Relaxed structures: Pm-3m PaIr3(100) on P4/mmm CoPt(001)

2 cells of PaIr3(100) on 5 of CoPt(001), with [01-1] along [120]; the film is strained by +4.3% and +4.3% in the plane and −3.6% along its normal. The learned potential PET-MAD placed the film on the substrate, for up to three pairs of terminations. DFT then relaxed up to 6 Å on each side of the interface, with the rest of the substrate held and the rest of the film rigid, and the same atoms of each slab alone.

The interface (20 Co, 18 Ir, 6 Pa and 20 Pt atoms), relaxed in r2SCAN+rVV10:
64
Lattice="2.6719 5.3438 0 -5.3438 2.6719 0 0 0 38.4" pbc="T T F"
Pt -1.336 1.336 6.885
Pt -4.008 4.008 6.885
Pt -1.336 4.008 6.885
Pt 1.336 4.008 6.885
Pt -1.336 6.68 6.885
Co 0 0 8.74
Co -2.672 2.672 8.74
Co 0 2.672 8.74
Co -2.672 5.344 8.74
Co 0 5.344 8.74
Pt -1.336 1.336 10.596
Pt -4.008 4.008 10.596
Pt -1.336 4.008 10.596
Pt 1.336 4.008 10.596
Pt -1.336 6.68 10.596
Co 0 0 12.452
Co -2.672 2.672 12.452
Co 0 2.672 12.452
Co -2.672 5.344 12.452
Co 0 5.344 12.452
Pt -1.336 1.336 14.307
Pt -4.008 4.008 14.307
Pt -1.336 4.008 14.307
Pt 1.336 4.008 14.307
Pt -1.336 6.68 14.307
Co -2.648 2.667 16.153
Co 0.001 2.671 16.165
Co -2.694 5.347 16.154
Co 0.022 5.338 16.161
Co 2.652 5.348 16.161
Pt -1.335 1.327 18.047
Pt -4.009 4.012 18.005
Pt -1.332 4 18.004
Pt 1.338 4.013 18.046
Pt -1.334 6.678 17.958
Co -2.72 2.668 19.807
Co -2.618 5.341 19.807
Co -5.225 2.706 19.913
Co 0.002 2.671 19.941
Co -0.112 5.304 19.912
Ir -1.372 1.345 21.471
Ir 1.381 3.993 21.472
Ir -2.664 4.003 21.91
Ir -1.331 6.673 21.861
Pa -4.794 3.417 23.561
Pa -0.536 4.588 23.562
Ir -2.104 2.036 23.826
Ir -3.225 5.969 23.825
Ir 0.008 2.666 25.632
Ir 1.343 5.338 25.633
Ir -2.665 4.002 25.657
Ir -1.328 6.673 25.66
Ir -1.997 2 27.598
Pa -4.668 3.333 27.577
Pa -0.661 4.669 27.577
Ir -3.333 6.008 27.598
Ir 0.01 2.67 29.572
Ir -2.658 4.002 29.572
Ir 1.35 5.338 29.572
Ir -1.326 6.678 29.572
Ir -1.995 1.99 31.419
Ir -3.331 5.998 31.419
Pa -4.664 3.332 31.521
Pa -0.656 4.668 31.521

The strained slab of Pm-3m PaIr3(100) alone (18 Ir and 6 Pa atoms), relaxed in r2SCAN+rVV10:
24
Lattice="2.6719 5.3438 0 -5.3438 2.6719 0 0 0 23.04" pbc="T T F"
Ir 0.011 2.662 6.675
Ir -2.661 3.996 6.675
Ir 1.347 5.332 6.675
Ir -1.325 6.67 6.675
Pa -4.667 3.33 8.407
Pa -0.659 4.666 8.407
Ir -1.994 1.994 8.534
Ir -3.33 6.002 8.534
Ir 0.01 2.662 10.458
Ir -2.662 3.998 10.458
Ir 1.345 5.334 10.458
Ir -1.326 6.669 10.458
Ir -1.994 1.996 12.404
Pa -4.666 3.329 12.383
Pa -0.658 4.665 12.383
Ir -3.33 6.004 12.404
Ir 0.013 2.665 14.379
Ir -2.655 3.998 14.378
Ir 1.353 5.333 14.378
Ir -1.323 6.673 14.379
Ir -1.993 1.986 16.225
Ir -3.329 5.994 16.225
Pa -4.661 3.327 16.327
Pa -0.653 4.663 16.327

The interface (20 Co, 18 Ir, 6 Pa and 20 Pt atoms), relaxed in r2SCAN+rVV10:
64
Lattice="2.6719 5.3438 0 -5.3438 2.6719 0 0 0 38.4" pbc="T T F"
Pt -1.336 1.336 6.88
Pt -4.008 4.008 6.88
Pt -1.336 4.008 6.88
Pt 1.336 4.008 6.88
Pt -1.336 6.68 6.88
Co 0 0 8.736
Co -2.672 2.672 8.736
Co 0 2.672 8.736
Co -2.672 5.344 8.736
Co 0 5.344 8.736
Pt -1.336 1.336 10.591
Pt -4.008 4.008 10.591
Pt -1.336 4.008 10.591
Pt 1.336 4.008 10.591
Pt -1.336 6.68 10.591
Co 0 0 12.447
Co -2.672 2.672 12.447
Co 0 2.672 12.447
Co -2.672 5.344 12.447
Co 0 5.344 12.447
Pt -1.336 1.336 14.303
Pt -4.008 4.008 14.303
Pt -1.336 4.008 14.303
Pt 1.336 4.008 14.303
Pt -1.336 6.68 14.303
Co -2.654 2.628 16.158
Co -0.016 2.67 16.152
Co -2.635 5.348 16.155
Co -0.002 5.337 16.176
Co 2.657 5.33 16.15
Pt -3.996 3.987 17.884
Pt 1.367 4.015 18.025
Pt -1.356 1.337 18.063
Pt -1.309 3.961 18.057
Pt -1.35 6.636 18.066
Co 0.018 0.131 19.85
Co 0.193 2.653 19.796
Co -2.709 5.152 19.836
Co -2.829 2.685 19.887
Co 0.012 5.283 19.89
Pa -1.463 2.899 21.916
Ir -4.11 4.233 21.876
Pa -2.835 6.921 21.879
Ir -0.161 5.58 22.195
Ir 0.531 3.515 23.848
Ir -0.766 0.903 23.864
Ir -3.501 2.28 23.87
Ir -2.203 4.906 23.857
Pa -1.486 2.897 25.826
Ir -4.158 4.231 25.834
Ir -0.149 5.562 25.796
Pa -2.82 6.903 25.829
Ir -0.816 0.892 27.757
Ir -3.487 2.224 27.754
Ir 0.52 3.56 27.754
Ir -2.152 4.9 27.757
Ir -4.155 4.23 29.71
Ir -0.147 5.566 29.71
Pa -1.483 2.895 29.796
Pa -2.819 6.903 29.796
Ir -0.811 0.891 31.5
Ir -3.48 2.22 31.499
Ir 0.528 3.556 31.499
Ir -2.147 4.899 31.5

The strained slab of Pm-3m PaIr3(100) alone (18 Ir and 6 Pa atoms), relaxed in r2SCAN+rVV10:
24
Lattice="2.6719 5.3438 0 -5.3438 2.6719 0 0 0 23.04" pbc="T T F"
Pa -1.468 2.859 6.736
Pa -2.804 6.867 6.736
Ir -4.139 4.192 6.94
Ir -0.131 5.528 6.94
Ir -0.8 0.854 8.677
Ir -3.471 2.189 8.678
Ir 0.536 3.525 8.678
Ir -2.136 4.862 8.677
Ir -4.14 4.194 10.637
Ir -0.132 5.53 10.637
Pa -1.469 2.858 10.661
Pa -2.804 6.866 10.661
Ir -0.801 0.856 12.583
Ir -3.472 2.188 12.581
Ir 0.536 3.524 12.581
Ir -2.137 4.864 12.583
Ir -4.14 4.194 14.537
Ir -0.132 5.53 14.537
Pa -1.468 2.86 14.622
Pa -2.804 6.867 14.622
Ir -0.795 0.855 16.327
Ir -3.465 2.184 16.326
Ir 0.543 3.52 16.326
Ir -2.131 4.863 16.327

The interface (20 Co, 18 Ir, 6 Pa and 20 Pt atoms), relaxed in r2SCAN+rVV10:
64
Lattice="2.6719 5.3438 0 -5.3438 2.6719 0 0 0 38.4" pbc="T T F"
Co 0 0 6.725
Co -2.672 2.672 6.725
Co 0 2.672 6.725
Co -2.672 5.344 6.725
Co 0 5.344 6.725
Pt -1.336 1.336 8.581
Pt -4.008 4.008 8.581
Pt -1.336 4.008 8.581
Pt 1.336 4.008 8.581
Pt -1.336 6.68 8.581
Co 0 0 10.436
Co -2.672 2.672 10.436
Co 0 2.672 10.436
Co -2.672 5.344 10.436
Co 0 5.344 10.436
Pt -1.336 1.336 12.292
Pt -4.008 4.008 12.292
Pt -1.336 4.008 12.292
Pt 1.336 4.008 12.292
Pt -1.336 6.68 12.292
Co 0 0 14.148
Co -2.672 2.672 14.148
Co 0 2.672 14.148
Co -2.672 5.344 14.148
Co 0 5.344 14.148
Pt -4.029 4.006 15.981
Pt -1.354 3.985 15.988
Pt 1.338 4.01 15.973
Pt -1.33 6.659 15.982
Pt -1.343 1.328 16.085
Co -2.613 7.854 17.849
Co -2.797 2.774 17.861
Co 0.136 2.753 17.864
Co -0.115 5.226 17.853
Co -2.699 5.32 17.919
Pt -1.345 1.318 19.313
Pt -1.353 3.948 19.756
Pt -4.076 3.962 19.809
Pt -1.321 6.634 19.755
Pt 1.326 4.019 19.854
Pa -1.528 1.075 21.987
Pa -2.797 5.126 22.043
Ir -4.195 2.442 22.124
Ir -0.156 3.753 22.13
Ir 0.476 1.758 23.971
Ir -2.181 3.07 23.974
Ir 1.833 4.444 23.984
Ir -0.823 5.762 23.988
Ir -4.185 2.411 25.939
Ir -0.178 3.756 25.938
Pa -2.856 5.083 25.941
Pa -1.507 1.087 25.954
Ir 0.49 1.746 27.873
Ir -2.183 3.086 27.875
Ir 1.825 4.422 27.875
Ir -0.846 5.754 27.873
Ir -4.186 2.416 29.829
Ir -0.178 3.752 29.829
Pa -1.514 1.081 29.914
Pa -2.85 5.089 29.914
Ir 0.497 1.742 31.618
Ir -2.178 3.085 31.619
Ir 1.83 4.421 31.619
Ir -0.839 5.75 31.618
